Relaxed crystal structures

Pb2BrClF2 (P4mm), relaxed in r2SCAN:
{"group": "P4mm", "cell": {"a": 4.134, "c": 7.568}, "sites": [["Pb", "1a", 0, 0, 0], ["Pb", "1b", 0.5, 0.5, 0.3899], ["Br", "1a", 0, 0, 0.561], ["Cl", "1b", 0.5, 0.5, 0.868], ["F", "2c", 0.5, 0, 0.2004]]}

PbF3 (R-3), relaxed in r2SCAN:
{"group": "R-3", "cell": {"a": 5.555, "c": 16.362}, "sites": [["Pb", "3a", 0, 0, 0], ["Pb", "3b", 0, 0, 0.5], ["F", "18f", 0.3002, 0.3024, 0.0755]]}

Pb5Br4F6 (I4/mmm), relaxed in r2SCAN:
{"group": "I4/mmm", "cell": {"a": 4.176, "c": 36.923}, "sites": [["Pb", "2a", 0, 0, 0], ["Pb", "4e", 0, 0, 0.42], ["Pb", "4e", 0, 0, 0.2104], ["Br", "4e", 0, 0, 0.113], ["Br", "4e", 0, 0, 0.3227], ["F", "8g", 0, 0.5, 0.0398], ["F", "4d", 0, 0.5, 0.25]]}

Pb3Br2ClF3 (Cmme), no spin, relaxed in r2SCAN:
{"group": "Cmme", "cell": {"a": 17.631, "b": 5.882, "c": 7.58}, "sites": [["Pb", "4g", 0, 0.25, 0.198], ["Pb", "8n", 0.3353, 0.25, 0.1915], ["Cl", "4g", 0, 0.25, 0.6614], ["Br", "8n", 0.3341, 0.25, 0.6486], ["F", "4a", 0.25, 0, 0], ["F", "8h", 0.0821, 0, 0]]}

Pb2BrClF2 (P4/nmm), no spin, relaxed in r2SCAN:
{"group": "P4/nmm", "origin": 2, "cell": {"a": 4.139, "c": 15.084}, "sites": [["Pb", "2c", 0.25, 0.25, 0.8362], ["Pb", "2c", 0.25, 0.25, 0.3591], ["Br", "2c", 0.25, 0.25, 0.0808], ["Cl", "2c", 0.25, 0.25, 0.5717], ["F", "4f", 0.75, 0.25, 0.2617]]}

Pb2BrClF2 (P21/m), relaxed in r2SCAN:
{"group": "P2_1/m", "cell": {"a": 8.304, "b": 4.145, "c": 7.481, "beta": 89.79}, "sites": [["Pb", "2e", 0.1186, 0.25, 0.2015], ["Pb", "2e", 0.6287, 0.25, 0.1919], ["Cl", "2e", 0.1226, 0.25, 0.6575], ["Br", "2e", 0.6287, 0.25, 0.646], ["F", "2e", 0.3741, 0.25, 0.0006], ["F", "2e", 0.8762, 0.25, 0.9991]]}

PbF3 (R-3m), no spin, relaxed in r2SCAN:
{"group": "R-3m", "cell": {"a": 7.388, "c": 7.477}, "sites": [["Pb", "3a", 0, 0, 0], ["Pb", "3b", 0, 0, 0.5], ["F", "18h", 0.1241, 0.8759, 0.178]]}

PbCl2 (Pnma), relaxed in r2SCAN:
{"group": "Pnma", "cell": {"a": 7.672, "b": 4.551, "c": 9.18}, "sites": [["Pb", "4c", 0.2633, 0.25, 0.0896], ["Cl", "4c", 0.8581, 0.25, 0.0781], ["Cl", "4c", 0.4833, 0.25, 0.8422]]}
